Relaxed structures from a DFT study of an adlayer of acac on Ru(10-15)

They can include metastable forms and reference structures, such as a clean host or a free molecule. Learned potentials proposed many of the starting structures, and made any amorphous part.

A slab (C20H28O8Ru100), relaxed in rev-vdW-DF2 with the first 50 atoms held:
156
Lattice="14.2115 0 0 -6.4626 11.9131 0 0 0 27.5" pbc="T T F"
Ru 7.378 0.919 6
Ru 6.086 3.301 6
Ru 4.793 5.684 6
Ru 3.501 8.067 6
Ru 2.208 10.449 6
Ru 0.273 0.148 6.134
Ru -1.02 2.53 6.134
Ru -2.312 4.913 6.134
Ru -3.605 7.296 6.134
Ru -4.897 9.678 6.134
Ru 4.793 1.058 6.803
Ru 3.501 3.441 6.803
Ru 2.208 5.824 6.803
Ru 0.916 8.206 6.803
Ru -0.377 10.589 6.803
Ru 11.899 0.287 6.937
Ru 10.607 2.67 6.937
Ru 9.314 5.053 6.937
Ru 8.022 7.435 6.937
Ru 6.729 9.818 6.937
Ru 2.208 1.198 7.607
Ru 0.916 3.581 7.607
Ru -0.377 5.963 7.607
Ru -1.669 8.346 7.607
Ru -2.962 10.729 7.607
Ru 9.314 0.427 7.741
Ru 8.022 2.81 7.741
Ru 6.729 5.192 7.741
Ru 5.437 7.575 7.741
Ru 4.144 9.957 7.741
Ru -0.377 1.338 8.41
Ru -1.669 3.72 8.41
Ru -2.962 6.103 8.41
Ru -4.254 8.485 8.41
Ru -5.547 10.868 8.41
Ru 6.729 0.567 8.544
Ru 5.437 2.949 8.544
Ru 4.144 5.332 8.544
Ru 2.852 7.714 8.544
Ru 1.559 10.097 8.544
Ru 11.25 1.477 9.214
Ru 9.957 3.86 9.214
Ru 8.665 6.242 9.214
Ru 7.372 8.625 9.214
Ru 6.08 11.008 9.214
Ru 4.144 0.706 9.348
Ru 2.852 3.089 9.348
Ru 1.559 5.471 9.348
Ru 0.267 7.854 9.348
Ru -1.026 10.237 9.348
Ru 8.676 1.624 10.018
Ru 7.383 4.006 10.025
Ru 6.082 6.381 10.003
Ru 4.793 8.769 10.025
Ru 3.504 11.148 10.023
Ru 1.567 0.851 10.125
Ru 0.28 3.233 10.117
Ru -1.012 5.616 10.121
Ru -2.307 8.007 10.131
Ru -3.593 10.381 10.138
Ru 6.086 1.758 10.753
Ru 4.786 4.144 10.785
Ru 3.504 6.524 10.768
Ru 2.204 8.909 10.785
Ru 0.906 11.284 10.782
Ru 11.891 3.356 10.944
Ru 10.596 5.744 10.937
Ru 9.301 8.125 10.943
Ru 8.011 10.518 10.939
Ru 13.176 0.985 10.955
Ru 3.455 1.89 11.61
Ru 0.896 6.637 11.623
Ru 10.583 1.109 11.72
Ru 9.288 3.493 11.72
Ru 2.202 4.275 11.665
Ru 8 5.877 11.73
Ru 6.695 8.243 11.714
Ru -0.394 9.051 11.666
Ru 5.424 10.651 11.707
Ru -1.689 11.417 11.651
Ru 0.887 2.031 12.328
Ru -0.394 4.399 12.324
Ru -1.679 6.736 12.316
Ru -4.298 11.592 12.325
Ru 7.991 1.262 12.447
Ru -3.009 9.133 12.384
Ru 6.679 3.632 12.457
Ru 5.394 6.005 12.461
Ru 4.093 8.389 12.522
Ru 2.784 10.818 12.466
Ru 11.298 4.568 13.088
Ru 10.022 6.96 13.131
Ru 8.64 9.362 13.14
Ru 7.422 11.742 13.12
Ru 12.607 2.206 13.183
Ru 5.44 1.401 13.257
Ru 4.194 3.788 13.292
Ru 2.834 6.161 13.26
Ru 1.517 8.585 13.287
Ru 0.269 10.995 13.295
O -3.308 8.404 14.461
O 4.418 8.79 14.583
O 13.082 0.89 14.847
O 11.654 3.336 14.768
O 8.902 6.383 14.786
H 6.219 6.566 14.909
C -4.326 9.227 14.903
H -3.053 10.934 14.936
H 8.508 1.814 15.006
H 4.282 11.339 14.963
C 3.402 9.379 15.119
C 6.497 1.021 15.223
O 4.958 3.766 15.238
H 0.161 5.979 15.216
O 2.771 6.407 15.22
C 8.17 7.342 15.248
C 1.818 7.359 15.239
O 0.372 11.613 15.218
C 8.587 8.703 15.287
C 5.104 1.319 15.415
C 4.398 2.579 15.371
C 2.134 8.767 15.382
H 2.423 1.656 15.464
H 2.417 3.45 15.477
H 4.477 0.456 15.645
C 7.605 1.964 15.626
H 7.284 3.012 15.551
H -0.316 7.66 15.59
C -3.789 10.45 15.596
C 3.619 10.778 15.64
C 0.464 6.899 15.737
C 2.948 2.552 15.826
C 6.828 6.932 15.765
H -4.587 11.168 15.823
H 2.67 11.311 15.783
H 1.407 9.393 15.907
H 7.952 9.377 15.863
C 11.454 3.102 16.025
C 12.754 0.949 16.101
H 9.689 4.287 16.207
H 6.278 7.75 16.242
H 6.932 6.074 16.447
H -3.278 10.158 16.533
H 6.527 10.778 16.48
H 4.122 10.694 16.62
H 7.881 1.745 16.676
C 11.983 1.974 16.67
C 10.638 4.128 16.745
H 11.167 5.096 16.72
H 0.544 6.675 16.817
H 2.927 2.557 16.931
C 6.796 11.736 16.952
H -6.316 11.78 17.009
H 11.77 1.883 17.734
H 10.44 3.845 17.785
H 6.388 11.771 17.969

A slab (C20H28O8Ru100), relaxed in rev-vdW-DF2 with the first 50 atoms held:
156
Lattice="14.2115 0 0 -6.4626 11.9131 0 0 0 27.5" pbc="T T F"
Ru 7.378 0.919 6
Ru 6.086 3.301 6
Ru 4.793 5.684 6
Ru 3.501 8.067 6
Ru 2.208 10.449 6
Ru 0.273 0.148 6.134
Ru -1.02 2.53 6.134
Ru -2.312 4.913 6.134
Ru -3.605 7.296 6.134
Ru -4.897 9.678 6.134
Ru 4.793 1.058 6.803
Ru 3.501 3.441 6.803
Ru 2.208 5.824 6.803
Ru 0.916 8.206 6.803
Ru -0.377 10.589 6.803
Ru 11.899 0.287 6.937
Ru 10.607 2.67 6.937
Ru 9.314 5.053 6.937
Ru 8.022 7.435 6.937
Ru 6.729 9.818 6.937
Ru 2.208 1.198 7.607
Ru 0.916 3.581 7.607
Ru -0.377 5.963 7.607
Ru -1.669 8.346 7.607
Ru -2.962 10.729 7.607
Ru 9.314 0.427 7.741
Ru 8.022 2.81 7.741
Ru 6.729 5.192 7.741
Ru 5.437 7.575 7.741
Ru 4.144 9.957 7.741
Ru -0.377 1.338 8.41
Ru -1.669 3.72 8.41
Ru -2.962 6.103 8.41
Ru -4.254 8.485 8.41
Ru -5.547 10.868 8.41
Ru 6.729 0.567 8.544
Ru 5.437 2.949 8.544
Ru 4.144 5.332 8.544
Ru 2.852 7.714 8.544
Ru 1.559 10.097 8.544
Ru 11.25 1.477 9.214
Ru 9.957 3.86 9.214
Ru 8.665 6.242 9.214
Ru 7.372 8.625 9.214
Ru 6.08 11.008 9.214
Ru 4.144 0.706 9.348
Ru 2.852 3.089 9.348
Ru 1.559 5.471 9.348
Ru 0.267 7.854 9.348
Ru -1.026 10.237 9.348
Ru 8.677 1.622 10.022
Ru 7.383 4.006 10.025
Ru 6.084 6.383 10.003
Ru 4.796 8.772 10.026
Ru 3.505 11.15 10.029
Ru 1.568 0.851 10.125
Ru 0.28 3.236 10.118
Ru -1.009 5.616 10.126
Ru -2.309 8.005 10.134
Ru -3.595 10.382 10.14
Ru 6.088 1.757 10.755
Ru 4.783 4.14 10.787
Ru 3.487 6.516 10.793
Ru 2.199 8.915 10.768
Ru 0.907 11.282 10.783
Ru 11.895 3.355 10.946
Ru 10.597 5.744 10.944
Ru 9.298 8.125 10.947
Ru 8.009 10.516 10.939
Ru 13.174 0.981 10.955
Ru 3.455 1.89 11.61
Ru 0.895 6.631 11.629
Ru -0.417 9.056 11.645
Ru 10.584 1.114 11.722
Ru 9.292 3.491 11.72
Ru 2.201 4.277 11.68
Ru 8.013 5.873 11.726
Ru 6.691 8.241 11.715
Ru 5.418 10.654 11.716
Ru -1.691 11.422 11.65
Ru 0.888 2.031 12.326
Ru -0.393 4.4 12.325
Ru -1.674 6.742 12.316
Ru -4.303 11.592 12.325
Ru 7.992 1.252 12.45
Ru -3.014 9.136 12.386
Ru 6.679 3.626 12.457
Ru 5.409 5.996 12.455
Ru 4.092 8.364 12.508
Ru 2.787 10.787 12.472
Ru 11.302 4.565 13.093
Ru 10.025 6.964 13.136
Ru 8.633 9.361 13.143
Ru 7.418 11.741 13.119
Ru 12.608 2.211 13.176
Ru 5.442 1.402 13.26
Ru 4.195 3.782 13.292
Ru 2.927 6.226 13.306
Ru 1.523 8.586 13.254
Ru 0.274 10.988 13.3
O -3.312 8.423 14.468
O 3.755 7.827 14.607
O 12.998 0.839 14.819
O 11.668 3.334 14.787
O 8.906 6.386 14.794
O 1.72 5.785 14.945
H 6.239 6.519 14.914
C -4.337 9.237 14.908
H -3.123 10.987 14.926
H 8.494 1.759 15.047
H 3.953 10.431 14.998
C 2.747 8.648 15.056
C 6.473 0.997 15.232
O 0.341 11.587 15.223
O 4.924 3.747 15.252
H -0.827 5.705 15.321
C 8.171 7.343 15.251
C 8.582 8.704 15.295
C 5.079 1.298 15.414
H 2.404 1.611 15.438
C 4.369 2.555 15.371
H 2.372 3.405 15.439
C 1.026 6.766 15.412
C 1.462 8.123 15.453
H 4.452 0.433 15.632
H 7.277 2.978 15.571
C -3.822 10.469 15.601
C 7.584 1.926 15.651
C 3.237 9.93 15.674
C 2.911 2.517 15.799
C 6.827 6.93 15.762
H 7.946 9.375 15.871
H 2.404 10.614 15.886
H -4.638 11.156 15.862
C 12.452 0.758 15.993
C 11.252 2.969 15.959
H 9.529 4.229 15.995
C -0.308 6.4 16.001
H 0.808 8.826 15.974
H 6.123 10.552 16.138
H -0.941 7.28 16.175
H 6.257 7.755 16.206
C 11.623 1.748 16.542
H 6.934 6.102 16.481
H -3.274 10.184 16.518
H 3.765 9.696 16.618
H 7.841 1.703 16.705
C 10.365 3.949 16.657
H 10.926 4.88 16.846
C 6.319 11.433 16.768
H 2.874 2.527 16.905
H -0.144 5.872 16.956
H 7.394 11.432 17.016
H 11.228 1.548 17.538
H 9.979 3.558 17.606
H 5.742 11.358 17.697

A slab (C20H28O8Ru100), relaxed in rev-vdW-DF2 with the first 50 atoms held:
156
Lattice="14.2115 0 0 -6.4626 11.9131 0 0 0 27.5" pbc="T T F"
Ru 7.378 0.919 6
Ru 6.086 3.301 6
Ru 4.793 5.684 6
Ru 3.501 8.067 6
Ru 2.208 10.449 6
Ru 0.273 0.148 6.134
Ru -1.02 2.53 6.134
Ru -2.312 4.913 6.134
Ru -3.605 7.296 6.134
Ru -4.897 9.678 6.134
Ru 4.793 1.058 6.803
Ru 3.501 3.441 6.803
Ru 2.208 5.824 6.803
Ru 0.916 8.206 6.803
Ru -0.377 10.589 6.803
Ru 11.899 0.287 6.937
Ru 10.607 2.67 6.937
Ru 9.314 5.053 6.937
Ru 8.022 7.435 6.937
Ru 6.729 9.818 6.937
Ru 2.208 1.198 7.607
Ru 0.916 3.581 7.607
Ru -0.377 5.963 7.607
Ru -1.669 8.346 7.607
Ru -2.962 10.729 7.607
Ru 9.314 0.427 7.741
Ru 8.022 2.81 7.741
Ru 6.729 5.192 7.741
Ru 5.437 7.575 7.741
Ru 4.144 9.957 7.741
Ru -0.377 1.338 8.41
Ru -1.669 3.72 8.41
Ru -2.962 6.103 8.41
Ru -4.254 8.485 8.41
Ru -5.547 10.868 8.41
Ru 6.729 0.567 8.544
Ru 5.437 2.949 8.544
Ru 4.144 5.332 8.544
Ru 2.852 7.714 8.544
Ru 1.559 10.097 8.544
Ru 11.25 1.477 9.214
Ru 9.957 3.86 9.214
Ru 8.665 6.242 9.214
Ru 7.372 8.625 9.214
Ru 6.08 11.008 9.214
Ru 4.144 0.706 9.348
Ru 2.852 3.089 9.348
Ru 1.559 5.471 9.348
Ru 0.267 7.854 9.348
Ru -1.026 10.237 9.348
Ru 8.677 1.622 10.023
Ru 7.383 4.006 10.025
Ru 6.084 6.383 10.003
Ru 4.796 8.772 10.026
Ru 3.505 11.15 10.029
Ru 1.568 0.851 10.125
Ru 0.28 3.236 10.118
Ru -1.009 5.616 10.126
Ru -2.31 8.005 10.134
Ru -3.595 10.382 10.14
Ru 6.088 1.757 10.755
Ru 4.783 4.14 10.787
Ru 3.487 6.516 10.793
Ru 2.2 8.915 10.768
Ru 0.907 11.282 10.782
Ru 11.895 3.355 10.946
Ru 10.597 5.744 10.944
Ru 9.298 8.125 10.947
Ru 8.009 10.516 10.939
Ru 13.174 0.981 10.955
Ru 3.455 1.89 11.61
Ru 0.895 6.631 11.629
Ru -0.417 9.057 11.645
Ru 10.584 1.114 11.722
Ru 9.291 3.491 11.72
Ru 2.201 4.277 11.68
Ru 8.013 5.873 11.726
Ru 6.691 8.241 11.715
Ru 5.417 10.654 11.716
Ru -1.691 11.422 11.65
Ru 0.888 2.031 12.326
Ru -0.394 4.4 12.325
Ru -1.674 6.742 12.316
Ru -4.304 11.592 12.325
Ru 7.991 1.252 12.45
Ru -3.014 9.136 12.386
Ru 6.679 3.626 12.457
Ru 5.409 5.996 12.455
Ru 4.091 8.364 12.508
Ru 2.786 10.787 12.472
Ru 11.303 4.565 13.093
Ru 10.025 6.964 13.136
Ru 8.633 9.361 13.143
Ru 7.418 11.741 13.119
Ru 12.608 2.211 13.176
Ru 5.442 1.403 13.26
Ru 4.195 3.782 13.292
Ru 2.926 6.226 13.306
Ru 1.522 8.586 13.253
Ru 0.273 10.989 13.3
O -3.312 8.423 14.468
O 3.752 7.825 14.608
O 12.998 0.839 14.82
O 11.67 3.334 14.788
O 8.906 6.385 14.794
O 1.713 5.785 14.943
H 6.241 6.51 14.915
C -4.337 9.237 14.908
H -3.126 10.989 14.924
H 8.49 1.759 15.05
H 3.95 10.43 15
C 2.744 8.647 15.056
C 6.47 0.997 15.232
O 0.337 11.586 15.223
O 4.921 3.746 15.253
C 8.17 7.343 15.251
C 8.582 8.704 15.295
C 5.075 1.298 15.414
H 2.4 1.612 15.439
C 4.365 2.555 15.372
H 2.369 3.406 15.44
H -0.788 5.624 15.396
C 1.021 6.767 15.408
C 1.458 8.123 15.45
H 4.447 0.432 15.63
H 7.273 2.977 15.573
C -3.823 10.47 15.6
C 7.58 1.926 15.653
C 3.234 9.929 15.676
C 2.908 2.517 15.8
C 6.826 6.929 15.761
H 7.944 9.375 15.871
H 2.401 10.613 15.887
H -4.641 11.156 15.862
C 12.45 0.758 15.993
C 11.251 2.968 15.958
H 9.525 4.224 15.992
C -0.312 6.407 16.007
H 0.803 8.826 15.971
H -0.981 7.276 16.075
H 6.121 10.551 16.138
H 6.253 7.756 16.198
C 11.621 1.747 16.542
H 6.934 6.107 16.486
H -3.274 10.185 16.517
H 3.761 9.695 16.619
H 7.836 1.702 16.708
C 10.361 3.947 16.655
H 10.92 4.879 16.843
C 6.317 11.432 16.768
H 2.871 2.527 16.905
H -0.152 5.995 17.019
H 7.391 11.431 17.018
H 11.224 1.547 17.536
H 9.976 3.556 17.604
H 5.738 11.357 17.696

A slab (C25H35O10Ru100), relaxed in rev-vdW-DF2 with the first 50 atoms held:
170
Lattice="14.2115 0 0 -6.4626 11.9131 0 0 0 27.5" pbc="T T F"
Ru 7.378 0.919 6
Ru 6.086 3.301 6
Ru 4.793 5.684 6
Ru 3.501 8.067 6
Ru 2.208 10.449 6
Ru 0.273 0.148 6.134
Ru -1.02 2.53 6.134
Ru -2.312 4.913 6.134
Ru -3.605 7.296 6.134
Ru -4.897 9.678 6.134
Ru 4.793 1.058 6.803
Ru 3.501 3.441 6.803
Ru 2.208 5.824 6.803
Ru 0.916 8.206 6.803
Ru -0.377 10.589 6.803
Ru 11.899 0.287 6.937
Ru 10.607 2.67 6.937
Ru 9.314 5.053 6.937
Ru 8.022 7.435 6.937
Ru 6.729 9.818 6.937
Ru 2.208 1.198 7.607
Ru 0.916 3.581 7.607
Ru -0.377 5.963 7.607
Ru -1.669 8.346 7.607
Ru -2.962 10.729 7.607
Ru 9.314 0.427 7.741
Ru 8.022 2.81 7.741
Ru 6.729 5.192 7.741
Ru 5.437 7.575 7.741
Ru 4.144 9.957 7.741
Ru -0.377 1.338 8.41
Ru -1.669 3.72 8.41
Ru -2.962 6.103 8.41
Ru -4.254 8.485 8.41
Ru -5.547 10.868 8.41
Ru 6.729 0.567 8.544
Ru 5.437 2.949 8.544
Ru 4.144 5.332 8.544
Ru 2.852 7.714 8.544
Ru 1.559 10.097 8.544
Ru 11.25 1.477 9.214
Ru 9.957 3.86 9.214
Ru 8.665 6.242 9.214
Ru 7.372 8.625 9.214
Ru 6.08 11.008 9.214
Ru 4.144 0.706 9.348
Ru 2.852 3.089 9.348
Ru 1.559 5.471 9.348
Ru 0.267 7.854 9.348
Ru -1.026 10.237 9.348
Ru 8.68 1.62 10.019
Ru 7.374 3.998 10.025
Ru 6.084 6.391 10.025
Ru 4.802 8.773 10.029
Ru 3.517 11.144 10.036
Ru 1.57 0.857 10.141
Ru 0.276 3.228 10.124
Ru -1.011 5.619 10.112
Ru -2.313 7.998 10.115
Ru -3.605 10.394 10.124
Ru 6.072 1.758 10.77
Ru 4.779 4.128 10.791
Ru 3.497 6.525 10.773
Ru 2.202 8.902 10.778
Ru 0.91 11.288 10.77
Ru 11.877 3.38 10.947
Ru 10.593 5.745 10.947
Ru 13.182 0.992 10.959
Ru 9.292 8.131 10.958
Ru 8.012 10.503 10.965
Ru 2.184 4.278 11.614
Ru -0.409 9.014 11.597
Ru -1.682 11.424 11.629
Ru 10.571 1.118 11.73
Ru 3.502 1.882 11.656
Ru 9.292 3.49 11.712
Ru 7.999 5.873 11.703
Ru 0.9 6.659 11.654
Ru 6.73 8.251 11.74
Ru 5.394 10.618 11.803
Ru 0.87 2.062 12.338
Ru -0.397 4.419 12.31
Ru -1.702 6.786 12.319
Ru -2.965 9.131 12.3
Ru 7.995 1.256 12.449
Ru -4.298 11.563 12.355
Ru 6.656 3.604 12.475
Ru 5.38 5.999 12.456
Ru 4.062 8.331 12.482
Ru 2.754 10.769 12.465
Ru 12.56 2.259 13.102
Ru 11.32 4.588 13.136
Ru 10.027 6.957 13.102
Ru 8.756 9.343 13.187
Ru 7.377 11.794 13.178
Ru 5.503 1.388 13.293
Ru 4.142 3.805 13.314
Ru 2.854 6.181 13.275
Ru 1.549 8.568 13.299
Ru 0.272 10.945 13.265
O 5.827 10.692 14.035
O -4.154 10.706 14.337
H 7.313 4.823 14.541
O 2.405 3.244 14.625
O 10.075 5.62 14.75
O 11.647 3.282 14.858
H 4.8 8.401 14.906
H -0.53 7.186 15.061
O 8.309 8.588 15.101
H 3.598 9.687 15.1
O 0.019 0.468 15.182
O 5.957 1.018 15.205
C 1.88 4.242 15.199
H -0.181 4.794 15.158
O 4.742 4.452 15.259
H 7.662 6.389 15.287
C 5.631 10.325 15.26
C -0.385 10.539 15.326
C 0.293 11.82 15.266
H 8.616 0.962 15.394
C 9.219 4.907 15.421
C 7.794 5.309 15.431
C 2.592 5.49 15.421
H -1.854 8.349 15.363
O 1.431 8.893 15.374
C 0.153 9.214 15.36
H -1.475 10.57 15.356
H 3.966 0.491 15.549
C 4.563 9.321 15.485
H 0.116 3.091 15.584
C -0.819 8.088 15.624
C -4.021 10.882 15.611
C 0.483 4.114 15.727
H 11.095 0.878 15.803
H 2.327 1.069 15.788
C 10.767 2.978 15.776
C 3.986 5.345 15.763
C 8.083 0.159 15.925
H 2.238 11.166 15.945
C 9.617 3.715 16.049
H 2.043 6.253 15.982
C 3.024 0.262 16.065
C 8.839 8.872 16.239
H 7.26 4.933 16.313
C 6.333 10.863 16.341
C 7.282 11.892 16.264
C 11.036 1.713 16.517
H 5.49 6.675 16.521
H 4.447 9.068 16.546
C -4.465 9.909 16.516
H 8.901 3.262 16.736
H -0.778 7.843 16.702
H 0.427 4.414 16.786
C 4.573 6.181 16.868
H 7.902 0.493 16.965
H 12.012 1.789 17.015
H 3.203 0.272 17.149
H 3.862 6.93 17.236
H 10.267 1.496 17.268
H 7.292 7.853 17.329
H 6.041 10.521 17.334
H 0.203 1.676 17.408
H 8.869 7.037 17.354
C 8.376 8.022 17.398
C 0.02 0.604 17.553
H -4.195 10.055 17.562
H 4.853 5.509 17.694
H 0.974 0.147 17.853
H 13.513 0.455 18.369
H 8.614 8.484 18.363

A slab (C25H35O10Ru100), relaxed in rev-vdW-DF2 with the first 50 atoms held:
170
Lattice="14.2115 0 0 -6.4626 11.9131 0 0 0 27.5" pbc="T T F"
Ru 7.378 0.919 6
Ru 6.086 3.301 6
Ru 4.793 5.684 6
Ru 3.501 8.067 6
Ru 2.208 10.449 6
Ru 0.273 0.148 6.134
Ru -1.02 2.53 6.134
Ru -2.312 4.913 6.134
Ru -3.605 7.296 6.134
Ru -4.897 9.678 6.134
Ru 4.793 1.058 6.803
Ru 3.501 3.441 6.803
Ru 2.208 5.824 6.803
Ru 0.916 8.206 6.803
Ru -0.377 10.589 6.803
Ru 11.899 0.287 6.937
Ru 10.607 2.67 6.937
Ru 9.314 5.053 6.937
Ru 8.022 7.435 6.937
Ru 6.729 9.818 6.937
Ru 2.208 1.198 7.607
Ru 0.916 3.581 7.607
Ru -0.377 5.963 7.607
Ru -1.669 8.346 7.607
Ru -2.962 10.729 7.607
Ru 9.314 0.427 7.741
Ru 8.022 2.81 7.741
Ru 6.729 5.192 7.741
Ru 5.437 7.575 7.741
Ru 4.144 9.957 7.741
Ru -0.377 1.338 8.41
Ru -1.669 3.72 8.41
Ru -2.962 6.103 8.41
Ru -4.254 8.485 8.41
Ru -5.547 10.868 8.41
Ru 6.729 0.567 8.544
Ru 5.437 2.949 8.544
Ru 4.144 5.332 8.544
Ru 2.852 7.714 8.544
Ru 1.559 10.097 8.544
Ru 11.25 1.477 9.214
Ru 9.957 3.86 9.214
Ru 8.665 6.242 9.214
Ru 7.372 8.625 9.214
Ru 6.08 11.008 9.214
Ru 4.144 0.706 9.348
Ru 2.852 3.089 9.348
Ru 1.559 5.471 9.348
Ru 0.267 7.854 9.348
Ru -1.026 10.237 9.348
Ru 8.671 1.62 10.013
Ru 7.367 3.992 10.004
Ru 6.073 6.379 10.02
Ru 4.785 8.768 10.02
Ru 3.497 11.147 10.027
Ru 1.571 0.851 10.114
Ru 0.271 3.237 10.133
Ru -1.012 5.611 10.148
Ru -2.311 7.993 10.129
Ru -3.594 10.378 10.123
Ru 6.091 1.748 10.777
Ru 4.785 4.136 10.794
Ru 3.498 6.541 10.806
Ru 2.203 8.902 10.795
Ru 0.901 11.281 10.801
Ru 13.179 0.975 10.934
Ru 11.887 3.365 10.921
Ru 10.582 5.751 10.946
Ru 8.009 10.514 10.944
Ru 9.296 8.145 10.969
Ru 3.475 1.892 11.624
Ru 2.186 4.279 11.618
Ru 0.896 6.649 11.647
Ru -0.409 9.025 11.608
Ru -1.69 11.429 11.647
Ru 10.569 1.109 11.729
Ru 9.292 3.501 11.712
Ru 8.01 5.875 11.661
Ru 6.727 8.271 11.685
Ru 5.417 10.656 11.707
Ru 0.903 1.978 12.307
Ru -1.735 6.8 12.331
Ru -2.981 9.17 12.327
Ru -4.266 11.563 12.312
Ru 6.703 3.607 12.445
Ru -0.435 4.38 12.406
Ru 7.969 1.245 12.464
Ru 5.446 6.012 12.51
Ru 4.113 8.407 12.543
Ru 2.801 10.795 12.46
Ru 12.555 2.149 13.132
Ru 11.199 4.553 13.106
Ru 7.424 11.713 13.101
Ru 5.465 1.41 13.233
Ru 9.94 6.968 13.164
Ru 8.777 9.433 13.193
Ru 4.122 3.781 13.308
Ru 2.822 6.162 13.265
Ru 1.508 8.531 13.293
Ru 0.272 10.968 13.296
H 6.959 7.779 13.771
O 8.562 5.92 14.444
C 6.42 6.972 14.362
O -0.04 4.301 14.495
O 4.623 8.473 14.615
O -0.815 9.761 14.631
H -1.574 7.299 14.658
C 7.356 5.986 14.845
O 7.696 10.404 14.81
H 1.805 2.492 14.855
O 4.843 2.536 14.912
O -4.47 8.408 14.865
C 0.004 8.745 14.912
H 9.264 2.814 14.959
C -0.274 3.094 14.96
O 3.465 5.002 14.996
C 11.376 3.219 15.119
O 11.287 4.553 15.096
O 1.332 11.347 15.131
H -0.031 6.581 15.215
C 5.407 7.63 15.155
C 12.648 2.557 15.273
C -0.681 7.46 15.3
H 10.234 1.389 15.381
C 0.924 2.346 15.502
C 10.133 2.471 15.54
H 7.345 3.956 15.499
C 1.347 8.987 15.457
H 0.738 1.268 15.6
C 1.81 10.31 15.705
H 12.639 1.602 15.801
C 6.978 4.932 15.853
H 5.9 4.868 16.019
H 1.798 8.192 16.053
C 9.403 8.334 16.11
C 7.672 10.165 16.081
H 3.876 10.31 16.14
C 4.51 2.457 16.167
C 3.211 4.614 16.217
H -1.056 7.533 16.34
H 5.871 11.294 16.285
H 4.431 0.335 16.366
H 10.269 6.381 16.369
H 1.168 2.754 16.499
H 1.229 5.326 16.467
H 9.935 2.671 16.61
C 5.304 7.464 16.647
H 6.009 1.033 16.713
C 8.449 9.178 16.704
C 2.937 10.542 16.672
C 3.771 3.465 16.803
H 7.488 5.146 16.809
C 4.926 1.195 16.852
H 2.471 6.503 16.919
H 4.848 6.493 16.895
C 10.127 7.312 16.938
C 6.745 11.022 16.893
C 2.208 5.435 16.965
H 2.954 11.593 16.987
H 6.299 7.486 17.114
H 4.675 8.26 17.064
H 13.716 0.042 17.189
H -3.081 7.699 17.183
H 2.871 9.881 17.548
H 3.509 3.284 17.846
H 8.3 9.056 17.778
H 6.42 10.513 17.811
H 4.683 1.204 17.922
H 9.601 7.105 17.878
H 2.12 5.126 18.014
